Relaxed structures from a DFT study of the etch step *Ir + *Br → IrBr(g) (the Ir is an adatom, and takes Br from the terrace) on Ir(111) with 1.0 Br per nm² on its terrace

They can include metastable forms and reference structures, such as a clean host or a free molecule. Learned potentials proposed many of the starting structures, and made any amorphous part.

A slab (1 Br and 65 Ir atoms), relaxed in r2SCAN+rVV10 with the first 32 atoms held:
66
Lattice="10.8437 0 0 -5.4218 9.3909 0 0 0 22.5" pbc="T T F"
Ir 0 1.565 6
Ir 2.711 1.565 6
Ir 5.422 1.565 6
Ir 8.133 1.565 6
Ir -1.355 3.913 6
Ir 1.355 3.913 6
Ir 4.066 3.913 6
Ir 6.777 3.913 6
Ir -2.711 6.261 6
Ir 0 6.261 6
Ir 2.711 6.261 6
Ir 5.422 6.261 6
Ir -4.066 8.608 6
Ir -1.355 8.608 6
Ir 1.355 8.608 6
Ir 4.066 8.608 6
Ir 1.355 0.783 8.213
Ir 4.066 0.783 8.213
Ir 6.777 0.783 8.213
Ir 9.488 0.783 8.213
Ir 0 3.13 8.213
Ir 2.711 3.13 8.213
Ir 5.422 3.13 8.213
Ir 8.133 3.13 8.213
Ir -1.356 5.478 8.213
Ir 1.355 5.478 8.213
Ir 4.066 5.478 8.213
Ir 6.777 5.478 8.213
Ir -2.711 7.826 8.213
Ir 0 7.826 8.213
Ir 2.711 7.826 8.213
Ir 5.422 7.826 8.213
Ir 2.708 0.009 10.379
Ir 5.422 0.003 10.384
Ir 8.131 0.006 10.375
Ir 10.84 0.001 10.389
Ir 9.485 2.349 10.379
Ir 1.358 2.361 10.402
Ir 4.057 2.359 10.4
Ir 6.778 2.372 10.414
Ir -2.712 4.697 10.39
Ir 0.015 4.696 10.402
Ir 2.71 4.696 10.398
Ir 5.406 4.695 10.41
Ir -1.373 7.03 10.413
Ir 1.362 7.034 10.399
Ir 4.073 7.025 10.43
Ir 6.769 7.039 10.386
Ir 2.714 1.536 12.568
Ir 5.421 1.55 12.565
Ir -0.005 1.557 12.568
Ir 8.138 1.555 12.565
Ir 4.12 3.848 12.623
Ir -1.341 3.895 12.559
Ir 1.258 3.85 12.647
Ir 6.788 3.864 12.591
Ir -2.666 6.293 12.592
Ir -0.007 6.275 12.568
Ir 5.403 6.298 12.585
Ir -4.06 8.641 12.559
Ir -1.351 8.617 12.566
Ir 1.35 8.623 12.562
Ir 4.061 8.631 12.566
Ir 2.699 6.394 12.652
Ir 2.694 4.71 14.421
Br 6.789 5.483 14.655

A slab (1 Br and 65 Ir atoms), relaxed in r2SCAN+rVV10 with the first 32 atoms held:
66
Lattice="10.8437 0 0 -5.4218 9.3909 0 0 0 22.5" pbc="T T F"
Ir 0 1.565 6
Ir 2.711 1.565 6
Ir 5.422 1.565 6
Ir 8.133 1.565 6
Ir -1.355 3.913 6
Ir 1.355 3.913 6
Ir 4.066 3.913 6
Ir 6.777 3.913 6
Ir -2.711 6.261 6
Ir 0 6.261 6
Ir 2.711 6.261 6
Ir 5.422 6.261 6
Ir -4.066 8.608 6
Ir -1.355 8.608 6
Ir 1.355 8.608 6
Ir 4.066 8.608 6
Ir 1.355 0.783 8.213
Ir 4.066 0.783 8.213
Ir 6.777 0.783 8.213
Ir 9.488 0.783 8.213
Ir 0 3.13 8.213
Ir 2.711 3.13 8.213
Ir 5.422 3.13 8.213
Ir 8.133 3.13 8.213
Ir -1.356 5.478 8.213
Ir 1.355 5.478 8.213
Ir 4.066 5.478 8.213
Ir 6.777 5.478 8.213
Ir -2.711 7.826 8.213
Ir 0 7.826 8.213
Ir 2.711 7.826 8.213
Ir 5.422 7.826 8.213
Ir 0 0 10.386
Ir 5.422 0.001 10.385
Ir 6.774 2.35 10.378
Ir -1.358 2.353 10.388
Ir 1.352 2.365 10.397
Ir 4.064 2.352 10.385
Ir -2.71 4.695 10.388
Ir 0.003 4.699 10.398
Ir 2.703 4.7 10.395
Ir 5.417 4.719 10.42
Ir -4.068 7.046 10.385
Ir -1.343 7.035 10.397
Ir 1.353 7.038 10.396
Ir 4.053 7.039 10.409
Ir -2.734 9.381 10.413
Ir 2.724 9.381 10.419
Ir -0.001 1.597 12.554
Ir 2.716 1.576 12.561
Ir 5.421 1.564 12.566
Ir 8.123 1.575 12.569
Ir -1.384 3.896 12.573
Ir 4.09 3.882 12.571
Ir 6.782 3.899 12.568
Ir -2.683 6.245 12.555
Ir 5.426 6.214 12.584
Ir 2.714 6.263 12.637
Ir -4.023 8.632 12.589
Ir -1.345 8.606 12.561
Ir 1.339 8.646 12.57
Ir 4.025 8.634 12.582
Ir 1.36 3.857 12.667
Ir -0.041 6.29 12.662
Ir 1.347 5.469 14.529
Br 5.431 7.828 14.642

A slab (1 Br and 65 Ir atoms, net moment 2 μB), relaxed in r2SCAN+rVV10 with the first 32 atoms held:
66
Lattice="10.8437 0 0 -5.4218 9.3909 0 0 0 22.5" pbc="T T F"
Ir 0 1.565 6
Ir 2.711 1.565 6
Ir 5.422 1.565 6
Ir 8.133 1.565 6
Ir -1.355 3.913 6
Ir 1.355 3.913 6
Ir 4.066 3.913 6
Ir 6.777 3.913 6
Ir -2.711 6.261 6
Ir 0 6.261 6
Ir 2.711 6.261 6
Ir 5.422 6.261 6
Ir -4.066 8.608 6
Ir -1.355 8.608 6
Ir 1.355 8.608 6
Ir 4.066 8.608 6
Ir 1.355 0.783 8.213
Ir 4.066 0.783 8.213
Ir 6.777 0.783 8.213
Ir 9.488 0.783 8.213
Ir 0 3.13 8.213
Ir 2.711 3.13 8.213
Ir 5.422 3.13 8.213
Ir 8.133 3.13 8.213
Ir -1.356 5.478 8.213
Ir 1.355 5.478 8.213
Ir 4.066 5.478 8.213
Ir 6.777 5.478 8.213
Ir -2.711 7.826 8.213
Ir 0 7.826 8.213
Ir 2.711 7.826 8.213
Ir 5.422 7.826 8.213
Ir 2.708 0.009 10.381
Ir 5.422 0.003 10.385
Ir 8.13 0.005 10.376
Ir 10.84 0.002 10.389
Ir 9.485 2.349 10.38
Ir 1.357 2.361 10.402
Ir 4.057 2.36 10.401
Ir 6.777 2.372 10.414
Ir -2.712 4.697 10.391
Ir 0.014 4.694 10.402
Ir 2.71 4.696 10.396
Ir 5.406 4.694 10.41
Ir -1.372 7.029 10.414
Ir 1.363 7.034 10.399
Ir 4.073 7.025 10.43
Ir 6.769 7.039 10.387
Ir 2.714 1.537 12.568
Ir 5.422 1.547 12.565
Ir -0.007 1.555 12.568
Ir 8.138 1.555 12.565
Ir 4.118 3.849 12.623
Ir -1.341 3.894 12.559
Ir 1.264 3.854 12.641
Ir 6.788 3.863 12.591
Ir -2.667 6.291 12.592
Ir -0.007 6.275 12.568
Ir 5.405 6.3 12.585
Ir 2.699 6.384 12.647
Ir -4.059 8.641 12.559
Ir -1.35 8.617 12.566
Ir 1.35 8.623 12.563
Ir 4.062 8.631 12.566
Ir 2.696 4.704 14.43
Br 6.794 5.484 14.655

A molecule (1 Br and 1 Ir atoms, net moment 2 μB), relaxed in r2SCAN+rVV10:
2
pbc="F F F"
Ir -0.937 -0.537 -0.342
Br 0.937 0.537 0.342

A slab (1 Br and 65 Ir atoms), relaxed in r2SCAN+rVV10 with the first 32 atoms held:
66
Lattice="10.8437 0 0 -5.4218 9.3909 0 0 0 22.5" pbc="T T F"
Ir 0 1.565 6
Ir 2.711 1.565 6
Ir 5.422 1.565 6
Ir 8.133 1.565 6
Ir -1.355 3.913 6
Ir 1.355 3.913 6
Ir 4.066 3.913 6
Ir 6.777 3.913 6
Ir -2.711 6.261 6
Ir 0 6.261 6
Ir 2.711 6.261 6
Ir 5.422 6.261 6
Ir -4.066 8.608 6
Ir -1.355 8.608 6
Ir 1.355 8.608 6
Ir 4.066 8.608 6
Ir 1.355 0.783 8.213
Ir 4.066 0.783 8.213
Ir 6.777 0.783 8.213
Ir 9.488 0.783 8.213
Ir 0 3.13 8.213
Ir 2.711 3.13 8.213
Ir 5.422 3.13 8.213
Ir 8.133 3.13 8.213
Ir -1.356 5.478 8.213
Ir 1.355 5.478 8.213
Ir 4.066 5.478 8.213
Ir 6.777 5.478 8.213
Ir -2.711 7.826 8.213
Ir 0 7.826 8.213
Ir 2.711 7.826 8.213
Ir 5.422 7.826 8.213
Ir 1.353 2.355 10.382
Ir 4.066 2.351 10.39
Ir 6.774 2.351 10.384
Ir 9.484 2.35 10.392
Ir 0.002 4.71 10.407
Ir 2.701 4.71 10.408
Ir 5.421 4.697 10.384
Ir 8.128 4.696 10.384
Ir -1.342 7.043 10.409
Ir 1.354 7.044 10.386
Ir 4.048 7.044 10.408
Ir 6.775 7.043 10.39
Ir -2.708 9.389 10.382
Ir 0.007 9.38 10.408
Ir 2.7 9.382 10.407
Ir 5.413 9.389 10.383
Ir 0.006 1.561 12.567
Ir 2.708 1.561 12.567
Ir 5.416 1.573 12.566
Ir 8.138 1.574 12.567
Ir -1.361 3.904 12.567
Ir 1.355 3.877 12.566
Ir 4.074 3.905 12.565
Ir 6.777 3.913 12.568
Ir -0.089 6.207 12.636
Ir 2.801 6.206 12.639
Ir -2.72 6.261 12.566
Ir 5.432 6.258 12.565
Ir -4.065 8.612 12.567
Ir -1.385 8.625 12.569
Ir 4.096 8.625 12.568
Ir 1.356 8.715 12.634
Ir 1.353 7.052 14.425
Br 1.348 7.108 16.75

A slab (1 Br and 65 Ir atoms), relaxed in r2SCAN+rVV10 with the first 32 atoms held:
66
Lattice="10.8437 0 0 -5.4218 9.3909 0 0 0 22.5" pbc="T T F"
Ir 0 1.565 6
Ir 2.711 1.565 6
Ir 5.422 1.565 6
Ir 8.133 1.565 6
Ir -1.355 3.913 6
Ir 1.355 3.913 6
Ir 4.066 3.913 6
Ir 6.777 3.913 6
Ir -2.711 6.261 6
Ir 0 6.261 6
Ir 2.711 6.261 6
Ir 5.422 6.261 6
Ir -4.066 8.608 6
Ir -1.355 8.608 6
Ir 1.355 8.608 6
Ir 4.066 8.608 6
Ir 1.355 0.783 8.213
Ir 4.066 0.783 8.213
Ir 6.777 0.783 8.213
Ir 9.488 0.783 8.213
Ir 0 3.13 8.213
Ir 2.711 3.13 8.213
Ir 5.422 3.13 8.213
Ir 8.133 3.13 8.213
Ir -1.356 5.478 8.213
Ir 1.355 5.478 8.213
Ir 4.066 5.478 8.213
Ir 6.777 5.478 8.213
Ir -2.711 7.826 8.213
Ir 0 7.826 8.213
Ir 2.711 7.826 8.213
Ir 5.422 7.826 8.213
Ir 2.708 0.001 10.385
Ir 5.421 0 10.393
Ir 8.127 0 10.391
Ir 10.841 0.002 10.385
Ir 6.774 2.349 10.385
Ir -1.358 2.353 10.392
Ir 1.353 2.359 10.393
Ir 4.063 2.352 10.392
Ir -2.711 4.696 10.392
Ir 0.004 4.699 10.4
Ir 2.702 4.701 10.4
Ir 5.416 4.696 10.392
Ir -1.348 7.039 10.393
Ir 1.353 7.038 10.4
Ir 4.055 7.041 10.393
Ir 6.774 7.046 10.385
Ir 0.007 1.568 12.561
Ir 2.705 1.569 12.56
Ir 5.419 1.564 12.569
Ir 8.135 1.563 12.57
Ir -1.388 3.894 12.567
Ir 4.1 3.894 12.569
Ir 6.778 3.915 12.569
Ir -2.704 6.266 12.56
Ir 5.417 6.264 12.559
Ir -4.065 8.607 12.566
Ir -1.357 8.599 12.56
Ir 1.356 8.646 12.568
Ir 4.067 8.601 12.561
Ir 1.356 3.859 12.672
Ir -0.042 6.285 12.668
Ir 2.757 6.289 12.671
Ir 1.36 5.476 14.524
Br 1.356 5.476 16.851

A slab (1 Br and 65 Ir atoms, net moment 0.7 μB), relaxed in r2SCAN+rVV10 with the first 32 atoms held:
66
Lattice="10.8437 0 0 -5.4218 9.3909 0 0 0 22.5" pbc="T T F"
Ir 0 1.565 6
Ir 2.711 1.565 6
Ir 5.422 1.565 6
Ir 8.133 1.565 6
Ir -1.355 3.913 6
Ir 1.355 3.913 6
Ir 4.066 3.913 6
Ir 6.777 3.913 6
Ir -2.711 6.261 6
Ir 0 6.261 6
Ir 2.711 6.261 6
Ir 5.422 6.261 6
Ir -4.066 8.608 6
Ir -1.355 8.608 6
Ir 1.355 8.608 6
Ir 4.066 8.608 6
Ir 1.355 0.783 8.213
Ir 4.066 0.783 8.213
Ir 6.777 0.783 8.213
Ir 9.488 0.783 8.213
Ir 0 3.13 8.213
Ir 2.711 3.13 8.213
Ir 5.422 3.13 8.213
Ir 8.133 3.13 8.213
Ir -1.356 5.478 8.213
Ir 1.355 5.478 8.213
Ir 4.066 5.478 8.213
Ir 6.777 5.478 8.213
Ir -2.711 7.826 8.213
Ir 0 7.826 8.213
Ir 2.711 7.826 8.213
Ir 5.422 7.826 8.213
Ir -0.003 0.019 10.418
Ir 2.705 0.012 10.393
Ir 5.423 0.005 10.391
Ir 8.132 0.003 10.387
Ir -1.343 2.341 10.419
Ir 1.357 2.349 10.401
Ir 6.775 2.35 10.392
Ir 4.06 2.357 10.404
Ir -2.711 4.695 10.386
Ir 0.006 4.688 10.394
Ir 2.713 4.691 10.404
Ir 5.424 4.7 10.371
Ir -4.069 7.05 10.386
Ir -1.357 7.044 10.383
Ir 1.357 7.046 10.392
Ir 4.065 7.046 10.392
Ir 2.772 1.493 12.617
Ir -0.025 1.551 12.649
Ir 5.458 1.556 12.575
Ir 8.12 1.563 12.568
Ir -1.369 3.932 12.558
Ir 6.763 3.918 12.564
Ir 1.329 4 12.614
Ir 5.418 6.245 12.564
Ir -2.712 6.26 12.565
Ir -0.008 6.259 12.558
Ir 2.723 6.297 12.575
Ir -4.057 8.589 12.558
Ir -1.357 8.602 12.557
Ir 1.354 8.608 12.573
Ir 4.059 8.598 12.57
Ir 4.081 3.923 12.684
Ir 2.437 2.971 14.517
Br 0.376 1.787 15.223
